Relaxed structures from a DFT study of an adlayer of CO on N/Ti-terminated TiN(100)

They can include metastable forms and reference structures, such as a clean host or a free molecule. Learned potentials proposed many of the starting structures, and made any amorphous part.

A slab (CN48OTi48), relaxed in rev-vdW-DF2 with the first 48 atoms held:
98
Lattice="10.7848 0 0 -4.148 9.9552 0 0 0 22.5" pbc="T T F"
N 0.01 0 6
Ti 2.084 0.415 6
N 4.158 0.83 6
Ti 6.232 1.244 6
N 8.306 1.659 6
Ti -0.405 2.074 6
N 1.669 2.489 6
Ti 3.743 2.904 6
N 5.817 3.318 6
Ti 7.891 3.733 6
N -0.82 4.148 6
Ti 1.254 4.563 6
N 3.328 4.978 6
Ti 5.402 5.392 6
N 7.476 5.807 6
Ti -1.234 6.222 6
N 0.84 6.637 6
Ti 2.914 7.052 6
N 4.988 7.466 6
Ti 7.062 7.881 6
N -1.649 8.296 6
Ti 0.425 8.711 6
N 2.499 9.126 6
Ti 4.573 9.54 6
Ti 0.01 0 8.115
N 2.084 0.415 8.115
Ti 4.158 0.83 8.115
N 6.232 1.244 8.115
Ti 8.306 1.659 8.115
N -0.405 2.074 8.115
Ti 1.669 2.489 8.115
N 3.743 2.904 8.115
Ti 5.817 3.318 8.115
N 7.891 3.733 8.115
Ti -0.82 4.148 8.115
N 1.254 4.563 8.115
Ti 3.328 4.978 8.115
N 5.402 5.392 8.115
Ti 7.476 5.807 8.115
N -1.234 6.222 8.115
Ti 0.84 6.637 8.115
N 2.914 7.052 8.115
Ti 4.988 7.466 8.115
N 7.062 7.881 8.115
Ti -1.649 8.296 8.115
N 0.425 8.711 8.115
Ti 2.499 9.126 8.115
N 4.573 9.54 8.115
Ti 2.093 0.421 10.217
N 4.161 0.827 10.248
Ti 6.233 1.211 10.244
N 8.305 1.658 10.249
Ti -0.4 2.078 10.219
N 1.67 2.488 10.24
Ti 3.741 2.893 10.217
N 5.817 3.314 10.243
Ti 7.893 3.739 10.219
N -0.82 4.148 10.242
Ti 1.252 4.557 10.219
N 3.328 4.982 10.243
Ti 5.405 5.403 10.217
N 7.476 5.808 10.24
Ti -1.239 6.218 10.219
N 0.841 6.638 10.249
Ti 2.912 7.085 10.244
N 4.984 7.468 10.248
Ti 7.053 7.875 10.217
N -1.645 8.298 10.243
Ti 0.456 8.723 10.244
N 2.499 9.126 10.22
Ti 4.541 9.528 10.244
N -4.142 9.953 10.243
Ti 0.01 0 12.232
Ti 4.15 0.835 12.242
Ti 8.312 1.668 12.241
Ti 1.668 2.49 12.235
Ti 5.817 3.318 12.232
Ti -0.82 4.148 12.236
Ti 3.328 4.977 12.232
Ti 7.478 5.806 12.235
Ti 0.833 6.627 12.241
Ti 4.996 7.461 12.242
Ti -1.649 8.296 12.232
N 2.082 0.415 12.384
N 6.227 1.275 12.376
N -0.404 2.075 12.386
N 3.742 2.905 12.384
N 7.891 3.735 12.386
N 1.254 4.561 12.386
N 5.403 5.391 12.384
N -1.236 6.221 12.386
N 2.919 7.02 12.376
N 7.063 7.881 12.384
N 0.394 8.704 12.376
Ti 2.499 9.125 12.354
N 4.603 9.548 12.376
C 2.494 9.114 14.495
O 2.49 9.101 15.646

A slab (CN48OTi48), relaxed in rev-vdW-DF2 with the first 48 atoms held:
98
Lattice="10.7848 0 0 -4.148 9.9552 0 0 0 22.5" pbc="T T F"
N 0.01 0 6
Ti 2.084 0.415 6
N 4.158 0.83 6
Ti 6.232 1.244 6
N 8.306 1.659 6
Ti -0.405 2.074 6
N 1.669 2.489 6
Ti 3.743 2.904 6
N 5.817 3.318 6
Ti 7.891 3.733 6
N -0.82 4.148 6
Ti 1.254 4.563 6
N 3.328 4.978 6
Ti 5.402 5.392 6
N 7.476 5.807 6
Ti -1.234 6.222 6
N 0.84 6.637 6
Ti 2.914 7.052 6
N 4.988 7.466 6
Ti 7.062 7.881 6
N -1.649 8.296 6
Ti 0.425 8.711 6
N 2.499 9.126 6
Ti 4.573 9.54 6
Ti 0.01 0 8.115
N 2.084 0.415 8.115
Ti 4.158 0.83 8.115
N 6.232 1.244 8.115
Ti 8.306 1.659 8.115
N -0.405 2.074 8.115
Ti 1.669 2.489 8.115
N 3.743 2.904 8.115
Ti 5.817 3.318 8.115
N 7.891 3.733 8.115
Ti -0.82 4.148 8.115
N 1.254 4.563 8.115
Ti 3.328 4.978 8.115
N 5.402 5.392 8.115
Ti 7.476 5.807 8.115
N -1.234 6.222 8.115
Ti 0.84 6.637 8.115
N 2.914 7.052 8.115
Ti 4.988 7.466 8.115
N 7.062 7.881 8.115
Ti -1.649 8.296 8.115
N 0.425 8.711 8.115
Ti 2.499 9.126 8.115
N 4.573 9.54 8.115
N 0.01 0 10.241
Ti 2.083 0.41 10.22
N 4.158 0.827 10.244
Ti 6.232 1.248 10.22
N 8.306 1.659 10.242
Ti -0.405 2.071 10.22
N 1.669 2.491 10.244
Ti 3.744 2.909 10.22
N 5.817 3.319 10.241
Ti 7.888 3.731 10.22
N -0.819 4.148 10.243
Ti 1.254 4.579 10.232
N 3.327 4.978 10.243
Ti 5.398 5.389 10.22
N 7.479 5.808 10.244
Ti -1.22 6.228 10.232
N 0.839 6.637 10.237
Ti 2.899 7.045 10.232
N 4.985 7.465 10.244
Ti 7.065 7.884 10.22
N -1.648 8.295 10.243
Ti 0.425 8.695 10.232
N 2.498 9.125 10.243
Ti 4.576 9.542 10.22
Ti 0.009 0.001 12.236
Ti 4.158 0.83 12.235
Ti 8.306 1.659 12.235
Ti 1.669 2.488 12.235
Ti 5.818 3.318 12.236
Ti -0.823 4.144 12.234
Ti 3.333 4.975 12.236
Ti 7.476 5.807 12.235
Ti 4.988 7.467 12.235
Ti -1.654 8.299 12.235
Ti 2.502 9.13 12.234
Ti 0.839 6.637 12.282
N 2.083 0.416 12.386
N 6.232 1.245 12.387
N -0.405 2.074 12.387
N 3.744 2.902 12.386
N 7.891 3.733 12.387
N 1.256 4.552 12.383
N 5.404 5.392 12.386
N -1.245 6.219 12.383
N 2.924 7.054 12.383
N 7.06 7.881 12.386
N 0.423 8.722 12.383
N 4.573 9.541 12.387
O 0.826 6.641 14.636
C 0.806 6.648 15.778

A slab (C4N48O4Ti48), relaxed in rev-vdW-DF2 with the first 48 atoms held:
104
Lattice="10.7848 0 0 -4.148 9.9552 0 0 0 22.5" pbc="T T F"
N 0.01 0 6
Ti 2.084 0.415 6
N 4.158 0.83 6
Ti 6.232 1.244 6
N 8.306 1.659 6
Ti -0.405 2.074 6
N 1.669 2.489 6
Ti 3.743 2.904 6
N 5.817 3.318 6
Ti 7.891 3.733 6
N -0.82 4.148 6
Ti 1.254 4.563 6
N 3.328 4.978 6
Ti 5.402 5.392 6
N 7.476 5.807 6
Ti -1.234 6.222 6
N 0.84 6.637 6
Ti 2.914 7.052 6
N 4.988 7.466 6
Ti 7.062 7.881 6
N -1.649 8.296 6
Ti 0.425 8.711 6
N 2.499 9.126 6
Ti 4.573 9.54 6
Ti 0.01 0 8.115
N 2.084 0.415 8.115
Ti 4.158 0.83 8.115
N 6.232 1.244 8.115
Ti 8.306 1.659 8.115
N -0.405 2.074 8.115
Ti 1.669 2.489 8.115
N 3.743 2.904 8.115
Ti 5.817 3.318 8.115
N 7.891 3.733 8.115
Ti -0.82 4.148 8.115
N 1.254 4.563 8.115
Ti 3.328 4.978 8.115
N 5.402 5.392 8.115
Ti 7.476 5.807 8.115
N -1.234 6.222 8.115
Ti 0.84 6.637 8.115
N 2.914 7.052 8.115
Ti 4.988 7.466 8.115
N 7.062 7.881 8.115
Ti -1.649 8.296 8.115
N 0.425 8.711 8.115
Ti 2.499 9.126 8.115
N 4.573 9.54 8.115
N 4.152 0.827 10.244
Ti 6.239 1.245 10.209
N 8.31 1.663 10.25
N 1.665 2.485 10.25
Ti 3.736 2.903 10.209
N 5.823 3.321 10.244
N -0.824 4.152 10.225
Ti 1.216 4.559 10.23
N 3.328 4.978 10.237
Ti 5.436 5.401 10.23
N 7.483 5.813 10.233
Ti 2.914 7.052 10.207
N -1.655 8.291 10.233
Ti 0.392 8.702 10.23
N 2.499 9.125 10.237
Ti 4.611 9.544 10.23
N -4.134 9.952 10.225
Ti 2.054 0.387 10.253
Ti -0.405 2.074 10.251
Ti 7.921 3.761 10.253
Ti -1.264 6.22 10.275
N 0.831 6.635 10.251
N 4.997 7.468 10.251
Ti 7.091 7.883 10.275
Ti 4.165 0.838 12.233
Ti 8.29 1.657 12.239
Ti 1.685 2.491 12.239
Ti 5.81 3.31 12.233
Ti 3.329 4.977 12.223
Ti 0.853 6.639 12.24
Ti 4.974 7.465 12.24
Ti 2.498 9.126 12.223
Ti 0.001 0.006 12.35
Ti -0.81 4.142 12.35
N 2.11 0.448 12.366
N 6.23 1.243 12.379
N -0.405 2.074 12.358
N 3.746 2.905 12.379
N 7.865 3.7 12.366
N 1.286 4.569 12.366
N 5.37 5.383 12.362
Ti 7.459 5.801 12.358
N -1.204 6.226 12.362
N 2.914 7.052 12.379
N 7.032 7.877 12.362
Ti -1.631 8.302 12.358
N 0.457 8.72 12.362
N 4.541 9.534 12.366
C 10.712 0.053 14.507
C -0.736 4.095 14.507
C 7.309 5.792 14.507
C -1.482 8.31 14.507
O 7.155 5.783 15.646
O -1.328 8.319 15.646
O 10.635 0.104 15.651
O -0.658 4.043 15.651

A slab (C4N48O4Ti48), relaxed in rev-vdW-DF2 with the first 48 atoms held:
104
Lattice="10.7848 0 0 -4.148 9.9552 0 0 0 22.5" pbc="T T F"
N 0.01 0 6
Ti 2.084 0.415 6
N 4.158 0.83 6
Ti 6.232 1.244 6
N 8.306 1.659 6
Ti -0.405 2.074 6
N 1.669 2.489 6
Ti 3.743 2.904 6
N 5.817 3.318 6
Ti 7.891 3.733 6
N -0.82 4.148 6
Ti 1.254 4.563 6
N 3.328 4.978 6
Ti 5.402 5.392 6
N 7.476 5.807 6
Ti -1.234 6.222 6
N 0.84 6.637 6
Ti 2.914 7.052 6
N 4.988 7.466 6
Ti 7.062 7.881 6
N -1.649 8.296 6
Ti 0.425 8.711 6
N 2.499 9.126 6
Ti 4.573 9.54 6
Ti 0.01 0 8.115
N 2.084 0.415 8.115
Ti 4.158 0.83 8.115
N 6.232 1.244 8.115
Ti 8.306 1.659 8.115
N -0.405 2.074 8.115
Ti 1.669 2.489 8.115
N 3.743 2.904 8.115
Ti 5.817 3.318 8.115
N 7.891 3.733 8.115
Ti -0.82 4.148 8.115
N 1.254 4.563 8.115
Ti 3.328 4.978 8.115
N 5.402 5.392 8.115
Ti 7.476 5.807 8.115
N -1.234 6.222 8.115
Ti 0.84 6.637 8.115
N 2.914 7.052 8.115
Ti 4.988 7.466 8.115
N 7.062 7.881 8.115
Ti -1.649 8.296 8.115
N 0.425 8.711 8.115
Ti 2.499 9.126 8.115
N 4.573 9.54 8.115
Ti 2.061 0.407 10.228
N 4.162 0.828 10.242
N 8.309 1.647 10.234
N 1.664 2.486 10.244
Ti 3.752 2.898 10.207
N 5.82 3.315 10.242
Ti 7.893 3.709 10.228
N -0.82 4.142 10.244
Ti 1.254 4.563 10.21
N 3.329 4.984 10.244
Ti 5.401 5.417 10.228
N 7.473 5.81 10.242
Ti -1.243 6.228 10.207
N 0.845 6.64 10.244
N 4.985 7.479 10.234
N -1.653 8.298 10.242
Ti 0.448 8.719 10.228
N 2.511 9.128 10.234
N 6.634 9.953 10.234
Ti 6.271 1.218 10.254
Ti -0.429 2.038 10.254
Ti 2.938 7.088 10.254
Ti 7.023 7.907 10.254
Ti 4.573 9.54 10.301
Ti 4.151 0.837 12.23
Ti 1.673 2.499 12.232
Ti 5.808 3.322 12.23
Ti -0.812 4.155 12.232
Ti 3.32 4.97 12.232
Ti 7.486 5.803 12.23
Ti 0.836 6.627 12.232
Ti -1.642 8.289 12.23
Ti 0.028 0.006 12.359
N 2.111 0.422 12.363
N 6.197 1.268 12.361
Ti 8.305 1.678 12.359
N -0.379 2.113 12.365
N 3.741 2.905 12.377
N 7.888 3.761 12.363
N 1.254 4.563 12.38
N 5.406 5.365 12.363
N -1.233 6.221 12.377
N 2.888 7.013 12.365
Ti 4.989 7.448 12.359
N 7.097 7.858 12.361
N 0.398 8.703 12.363
Ti 2.481 9.12 12.359
N 4.573 9.54 12.369
C 0.161 0.028 14.51
C 8.283 1.806 14.511
C 5.017 7.32 14.511
C 2.354 9.098 14.511
O 0.295 0.051 15.65
O 8.263 1.935 15.651
O 5.045 7.191 15.651
O 2.228 9.075 15.652

A slab (C6N48O6Ti48), relaxed in rev-vdW-DF2 with the first 48 atoms held:
108
Lattice="10.7848 0 0 -4.148 9.9552 0 0 0 22.5" pbc="T T F"
N 0.01 0 6
Ti 2.084 0.415 6
N 4.158 0.83 6
Ti 6.232 1.244 6
N 8.306 1.659 6
Ti -0.405 2.074 6
N 1.669 2.489 6
Ti 3.743 2.904 6
N 5.817 3.318 6
Ti 7.891 3.733 6
N -0.82 4.148 6
Ti 1.254 4.563 6
N 3.328 4.978 6
Ti 5.402 5.392 6
N 7.476 5.807 6
Ti -1.234 6.222 6
N 0.84 6.637 6
Ti 2.914 7.052 6
N 4.988 7.466 6
Ti 7.062 7.881 6
N -1.649 8.296 6
Ti 0.425 8.711 6
N 2.499 9.126 6
Ti 4.573 9.54 6
Ti 0.01 0 8.115
N 2.084 0.415 8.115
Ti 4.158 0.83 8.115
N 6.232 1.244 8.115
Ti 8.306 1.659 8.115
N -0.405 2.074 8.115
Ti 1.669 2.489 8.115
N 3.743 2.904 8.115
Ti 5.817 3.318 8.115
N 7.891 3.733 8.115
Ti -0.82 4.148 8.115
N 1.254 4.563 8.115
Ti 3.328 4.978 8.115
N 5.402 5.392 8.115
Ti 7.476 5.807 8.115
N -1.234 6.222 8.115
Ti 0.84 6.637 8.115
N 2.914 7.052 8.115
Ti 4.988 7.466 8.115
N 7.062 7.881 8.115
Ti -1.649 8.296 8.115
N 0.425 8.711 8.115
Ti 2.499 9.126 8.115
N 4.573 9.54 8.115
N 4.162 0.823 10.228
N 8.305 1.645 10.229
Ti -0.422 2.032 10.244
N 1.667 2.479 10.247
Ti 3.755 2.868 10.223
N 5.819 3.314 10.246
Ti 7.895 3.705 10.222
N -0.82 4.146 10.239
Ti 1.254 4.563 10.201
N 3.329 4.979 10.239
Ti 5.399 5.421 10.222
N 7.474 5.812 10.246
Ti -1.246 6.257 10.223
N 0.842 6.646 10.247
Ti 2.931 7.093 10.244
N 4.989 7.48 10.229
N -1.653 8.302 10.228
N 2.501 9.129 10.238
N -4.141 9.952 10.238
Ti 2.091 0.385 10.264
Ti 6.246 1.21 10.267
Ti 7.047 7.915 10.267
Ti 0.418 8.741 10.264
Ti 4.573 9.54 10.289
Ti 1.665 2.503 12.232
Ti 5.814 3.331 12.232
Ti -0.813 4.155 12.223
Ti 3.322 4.971 12.223
Ti 7.48 5.795 12.232
Ti 0.844 6.622 12.232
Ti 0.017 0.012 12.359
N 2.08 0.444 12.353
Ti 4.154 0.849 12.351
N 6.222 1.272 12.356
Ti 8.301 1.678 12.351
N -0.387 2.113 12.356
N 3.737 2.937 12.357
N 7.889 3.76 12.361
N 1.254 4.563 12.374
N 5.405 5.366 12.361
N -1.228 6.189 12.357
N 2.896 7.013 12.356
Ti 4.992 7.448 12.351
N 7.072 7.853 12.356
Ti -1.645 8.276 12.351
N 0.428 8.682 12.353
Ti 2.491 9.113 12.359
N 4.573 9.54 12.363
C 0.132 0.171 14.513
C 4.075 1.024 14.505
C 8.171 1.783 14.507
C 5.123 7.344 14.507
C -1.562 8.107 14.505
C 2.377 8.955 14.513
O 0.245 0.33 15.644
O 3.998 1.199 15.636
O 8.036 1.887 15.642
O 5.258 7.241 15.642
O -1.48 7.936 15.637
O 2.264 8.797 15.644

A slab (C6N48O6Ti48), relaxed in rev-vdW-DF2 with the first 48 atoms held:
108
Lattice="10.7848 0 0 -4.148 9.9552 0 0 0 22.5" pbc="T T F"
N 0.01 0 6
Ti 2.084 0.415 6
N 4.158 0.83 6
Ti 6.232 1.244 6
N 8.306 1.659 6
Ti -0.405 2.074 6
N 1.669 2.489 6
Ti 3.743 2.904 6
N 5.817 3.318 6
Ti 7.891 3.733 6
N -0.82 4.148 6
Ti 1.254 4.563 6
N 3.328 4.978 6
Ti 5.402 5.392 6
N 7.476 5.807 6
Ti -1.234 6.222 6
N 0.84 6.637 6
Ti 2.914 7.052 6
N 4.988 7.466 6
Ti 7.062 7.881 6
N -1.649 8.296 6
Ti 0.425 8.711 6
N 2.499 9.126 6
Ti 4.573 9.54 6
Ti 0.01 0 8.115
N 2.084 0.415 8.115
Ti 4.158 0.83 8.115
N 6.232 1.244 8.115
Ti 8.306 1.659 8.115
N -0.405 2.074 8.115
Ti 1.669 2.489 8.115
N 3.743 2.904 8.115
Ti 5.817 3.318 8.115
N 7.891 3.733 8.115
Ti -0.82 4.148 8.115
N 1.254 4.563 8.115
Ti 3.328 4.978 8.115
N 5.402 5.392 8.115
Ti 7.476 5.807 8.115
N -1.234 6.222 8.115
Ti 0.84 6.637 8.115
N 2.914 7.052 8.115
Ti 4.988 7.466 8.115
N 7.062 7.881 8.115
Ti -1.649 8.296 8.115
N 0.425 8.711 8.115
Ti 2.499 9.126 8.115
N 4.573 9.54 8.115
Ti 2.128 0.386 10.247
N 4.161 0.821 10.229
Ti 6.205 1.21 10.243
N 8.301 1.652 10.24
Ti -0.397 2.069 10.2
N 1.673 2.488 10.246
Ti 3.743 2.904 10.24
N 5.814 3.32 10.245
Ti 7.884 3.738 10.2
N -0.815 4.155 10.24
Ti 1.282 4.598 10.243
N 3.325 4.986 10.229
Ti 5.359 5.422 10.247
N 7.474 5.81 10.246
Ti -1.213 6.261 10.243
N 0.847 6.647 10.239
N 4.979 7.466 10.229
Ti 7.062 7.881 10.24
N -1.64 8.296 10.229
N 2.492 9.115 10.239
Ti 4.551 9.502 10.243
N -4.136 9.953 10.245
Ti 2.905 7.058 10.29
Ti 0.434 8.705 10.29
Ti 0.007 0.017 12.231
Ti 8.311 1.667 12.225
Ti 1.653 2.486 12.231
Ti 5.834 3.321 12.231
Ti -0.824 4.141 12.225
Ti 7.48 5.791 12.231
N 3.743 2.904 12.345
N 7.062 7.881 12.345
N 2.048 0.438 12.356
Ti 4.153 0.847 12.351
N 6.257 1.279 12.357
N -0.408 2.077 12.373
N 7.895 3.731 12.373
N 1.23 4.529 12.358
Ti 3.334 4.961 12.351
N 5.439 5.37 12.356
N -1.255 6.185 12.357
Ti 0.833 6.625 12.36
N 2.918 7.05 12.362
Ti 5.005 7.47 12.351
Ti -1.666 8.293 12.351
N 0.421 8.713 12.362
Ti 2.507 9.139 12.361
N 4.594 9.578 12.356
C 4.044 1.004 14.504
C 3.448 4.807 14.504
C 0.807 6.545 14.523
C 5.182 7.484 14.505
C -1.831 8.281 14.506
C 2.562 9.255 14.521
O 3.935 1.158 15.636
O 3.563 4.658 15.636
O 5.356 7.498 15.639
O -1.992 8.27 15.642
O 0.783 6.471 15.667
O 2.616 9.367 15.661

A slab (C6N48O6Ti48), relaxed in rev-vdW-DF2 with the first 48 atoms held:
108
Lattice="10.7848 0 0 -4.148 9.9552 0 0 0 22.5" pbc="T T F"
N 0.01 0 6
Ti 2.084 0.415 6
N 4.158 0.83 6
Ti 6.232 1.244 6
N 8.306 1.659 6
Ti -0.405 2.074 6
N 1.669 2.489 6
Ti 3.743 2.904 6
N 5.817 3.318 6
Ti 7.891 3.733 6
N -0.82 4.148 6
Ti 1.254 4.563 6
N 3.328 4.978 6
Ti 5.402 5.392 6
N 7.476 5.807 6
Ti -1.234 6.222 6
N 0.84 6.637 6
Ti 2.914 7.052 6
N 4.988 7.466 6
Ti 7.062 7.881 6
N -1.649 8.296 6
Ti 0.425 8.711 6
N 2.499 9.126 6
Ti 4.573 9.54 6
Ti 0.01 0 8.115
N 2.084 0.415 8.115
Ti 4.158 0.83 8.115
N 6.232 1.244 8.115
Ti 8.306 1.659 8.115
N -0.405 2.074 8.115
Ti 1.669 2.489 8.115
N 3.743 2.904 8.115
Ti 5.817 3.318 8.115
N 7.891 3.733 8.115
Ti -0.82 4.148 8.115
N 1.254 4.563 8.115
Ti 3.328 4.978 8.115
N 5.402 5.392 8.115
Ti 7.476 5.807 8.115
N -1.234 6.222 8.115
Ti 0.84 6.637 8.115
N 2.914 7.052 8.115
Ti 4.988 7.466 8.115
N 7.062 7.881 8.115
Ti -1.649 8.296 8.115
N 0.425 8.711 8.115
Ti 2.499 9.126 8.115
N 4.573 9.54 8.115
Ti 2.127 0.386 10.247
N 4.161 0.821 10.229
Ti 6.205 1.21 10.243
N 8.301 1.652 10.24
Ti -0.398 2.069 10.201
N 1.673 2.488 10.246
Ti 3.743 2.904 10.24
N 5.814 3.32 10.245
Ti 7.884 3.738 10.201
N -0.815 4.155 10.24
Ti 1.282 4.598 10.243
N 3.325 4.986 10.229
Ti 5.359 5.421 10.247
N 7.474 5.81 10.246
Ti -1.213 6.261 10.243
N 0.846 6.647 10.239
N 4.979 7.466 10.229
Ti 7.062 7.881 10.24
N -1.64 8.296 10.229
N 2.492 9.115 10.239
Ti 4.551 9.502 10.243
N -4.136 9.953 10.245
Ti 2.905 7.058 10.29
Ti 0.434 8.705 10.29
Ti 0.007 0.016 12.231
Ti 8.311 1.667 12.225
Ti 1.653 2.486 12.231
Ti 5.833 3.321 12.231
Ti -0.825 4.141 12.225
Ti 7.48 5.791 12.231
N 3.743 2.903 12.345
N 7.061 7.881 12.345
N 2.048 0.438 12.356
Ti 4.153 0.846 12.351
N 6.257 1.279 12.356
N -0.408 2.076 12.373
N 7.895 3.731 12.373
N 1.228 4.529 12.357
Ti 3.332 4.96 12.351
N 5.438 5.368 12.356
N -1.255 6.185 12.357
Ti 0.832 6.625 12.36
N 2.917 7.049 12.362
Ti 5.005 7.468 12.351
Ti -1.667 8.293 12.351
N 0.421 8.713 12.362
Ti 2.508 9.139 12.361
N 4.595 9.577 12.356
C 4.063 0.99 14.506
C 3.407 4.786 14.504
C 0.793 6.566 14.523
C 5.172 7.441 14.506
C -1.856 8.294 14.504
C 2.583 9.252 14.52
O 3.973 1.131 15.641
O 3.481 4.614 15.636
O 5.337 7.412 15.641
O -2.042 8.296 15.636
O 0.758 6.512 15.668
O 2.656 9.362 15.66

A slab (C6N48O6Ti48), relaxed in rev-vdW-DF2 with the first 48 atoms held:
108
Lattice="10.7848 0 0 -4.148 9.9552 0 0 0 22.5" pbc="T T F"
N 0.01 0 6
Ti 2.084 0.415 6
N 4.158 0.83 6
Ti 6.232 1.244 6
N 8.306 1.659 6
Ti -0.405 2.074 6
N 1.669 2.489 6
Ti 3.743 2.904 6
N 5.817 3.318 6
Ti 7.891 3.733 6
N -0.82 4.148 6
Ti 1.254 4.563 6
N 3.328 4.978 6
Ti 5.402 5.392 6
N 7.476 5.807 6
Ti -1.234 6.222 6
N 0.84 6.637 6
Ti 2.914 7.052 6
N 4.988 7.466 6
Ti 7.062 7.881 6
N -1.649 8.296 6
Ti 0.425 8.711 6
N 2.499 9.126 6
Ti 4.573 9.54 6
Ti 0.01 0 8.115
N 2.084 0.415 8.115
Ti 4.158 0.83 8.115
N 6.232 1.244 8.115
Ti 8.306 1.659 8.115
N -0.405 2.074 8.115
Ti 1.669 2.489 8.115
N 3.743 2.904 8.115
Ti 5.817 3.318 8.115
N 7.891 3.733 8.115
Ti -0.82 4.148 8.115
N 1.254 4.563 8.115
Ti 3.328 4.978 8.115
N 5.402 5.392 8.115
Ti 7.476 5.807 8.115
N -1.234 6.222 8.115
Ti 0.84 6.637 8.115
N 2.914 7.052 8.115
Ti 4.988 7.466 8.115
N 7.062 7.881 8.115
Ti -1.649 8.296 8.115
N 0.425 8.711 8.115
Ti 2.499 9.126 8.115
N 4.573 9.54 8.115
N 4.162 0.823 10.228
N 8.305 1.645 10.229
Ti -0.422 2.032 10.244
N 1.667 2.479 10.247
Ti 3.756 2.868 10.223
N 5.82 3.314 10.246
Ti 7.895 3.705 10.222
N -0.82 4.146 10.239
Ti 1.255 4.563 10.201
N 3.329 4.98 10.239
Ti 5.399 5.421 10.222
N 7.474 5.812 10.246
Ti -1.246 6.258 10.223
N 0.842 6.647 10.247
Ti 2.931 7.094 10.244
N 4.989 7.48 10.229
N -1.652 8.302 10.228
N 2.502 9.129 10.238
N -4.14 9.952 10.238
Ti 2.092 0.385 10.264
Ti 6.247 1.21 10.267
Ti 7.048 7.915 10.267
Ti 0.418 8.741 10.264
Ti 4.573 9.54 10.289
Ti 1.666 2.503 12.232
Ti 5.814 3.331 12.232
Ti -0.812 4.155 12.223
Ti 3.322 4.971 12.224
Ti 7.48 5.795 12.232
Ti 0.844 6.623 12.233
Ti 0.018 0.013 12.359
N 2.081 0.444 12.352
Ti 4.154 0.849 12.351
N 6.223 1.273 12.356
Ti 8.302 1.679 12.352
N -0.386 2.113 12.355
N 3.737 2.937 12.357
N 7.889 3.76 12.361
N 1.255 4.563 12.374
N 5.405 5.366 12.361
N -1.227 6.189 12.357
N 2.897 7.013 12.357
Ti 4.993 7.448 12.351
N 7.073 7.854 12.356
Ti -1.644 8.276 12.351
N 0.43 8.682 12.354
Ti 2.493 9.114 12.359
N 4.574 9.541 12.363
C 0.146 0.175 14.512
C 4.074 1.02 14.505
C 8.195 1.805 14.508
C 5.139 7.344 14.506
C -1.554 8.104 14.505
C 2.407 8.983 14.517
O 0.273 0.339 15.641
O 3.994 1.191 15.637
O 8.084 1.932 15.643
O 5.289 7.241 15.639
O -1.465 7.931 15.635
O 2.322 8.852 15.653

A slab (C8N48O8Ti48), relaxed in rev-vdW-DF2 with the first 48 atoms held:
112
Lattice="10.7848 0 0 -4.148 9.9552 0 0 0 22.5" pbc="T T F"
N 0.01 0 6
Ti 2.084 0.415 6
N 4.158 0.83 6
Ti 6.232 1.244 6
N 8.306 1.659 6
Ti -0.405 2.074 6
N 1.669 2.489 6
Ti 3.743 2.904 6
N 5.817 3.318 6
Ti 7.891 3.733 6
N -0.82 4.148 6
Ti 1.254 4.563 6
N 3.328 4.978 6
Ti 5.402 5.392 6
N 7.476 5.807 6
Ti -1.234 6.222 6
N 0.84 6.637 6
Ti 2.914 7.052 6
N 4.988 7.466 6
Ti 7.062 7.881 6
N -1.649 8.296 6
Ti 0.425 8.711 6
N 2.499 9.126 6
Ti 4.573 9.54 6
Ti 0.01 0 8.115
N 2.084 0.415 8.115
Ti 4.158 0.83 8.115
N 6.232 1.244 8.115
Ti 8.306 1.659 8.115
N -0.405 2.074 8.115
Ti 1.669 2.489 8.115
N 3.743 2.904 8.115
Ti 5.817 3.318 8.115
N 7.891 3.733 8.115
Ti -0.82 4.148 8.115
N 1.254 4.563 8.115
Ti 3.328 4.978 8.115
N 5.402 5.392 8.115
Ti 7.476 5.807 8.115
N -1.234 6.222 8.115
Ti 0.84 6.637 8.115
N 2.914 7.052 8.115
Ti 4.988 7.466 8.115
N 7.062 7.881 8.115
Ti -1.649 8.296 8.115
N 0.425 8.711 8.115
Ti 2.499 9.126 8.115
N 4.573 9.54 8.115
Ti 2.125 0.387 10.235
N 4.163 0.825 10.233
N 8.299 1.658 10.242
Ti -0.405 2.074 10.191
N 1.676 2.49 10.242
N 5.812 3.323 10.233
Ti 7.85 3.76 10.235
N -0.821 4.155 10.243
Ti 1.28 4.601 10.234
N 3.334 4.985 10.235
N 7.47 5.811 10.233
N 0.844 6.645 10.235
N 4.983 7.458 10.235
N -1.643 8.293 10.233
N 2.493 9.119 10.235
Ti 4.547 9.502 10.234
N -4.137 9.948 10.242
Ti 6.204 1.233 10.253
Ti 3.771 2.915 10.253
Ti 5.388 5.402 10.281
Ti -1.235 6.252 10.254
Ti 2.914 7.052 10.283
Ti 7.062 7.851 10.254
Ti 0.439 8.701 10.281
Ti 0.007 0.014 12.223
Ti 8.319 1.661 12.223
Ti 1.656 2.487 12.223
Ti -0.817 4.134 12.223
N 2.045 0.44 12.336
N 6.26 1.248 12.341
N 3.716 2.9 12.341
N 7.93 3.708 12.336
N -1.228 6.195 12.341
N 7.056 7.909 12.341
Ti 4.144 0.839 12.354
N -0.405 2.074 12.367
Ti 5.831 3.309 12.354
N 1.234 4.531 12.351
Ti 3.324 4.966 12.353
N 5.41 5.388 12.359
Ti 7.49 5.797 12.355
Ti 0.83 6.627 12.353
N 2.914 7.052 12.359
Ti 4.997 7.476 12.353
Ti -1.662 8.306 12.355
N 0.417 8.716 12.359
Ti 2.503 9.137 12.352
N 4.593 9.572 12.351
C 3.909 1.033 14.495
C 6.064 3.115 14.495
C 3.356 4.869 14.521
C 7.738 5.658 14.499
C 0.702 6.564 14.519
C 5.126 7.539 14.519
C -1.911 8.443 14.499
C 2.471 9.235 14.521
O 3.676 1.224 15.602
O 6.295 2.924 15.603
O 7.983 5.521 15.611
O -2.155 8.579 15.611
O 3.39 4.789 15.664
O 0.585 6.504 15.657
O 5.243 7.599 15.657
O 2.437 9.317 15.664
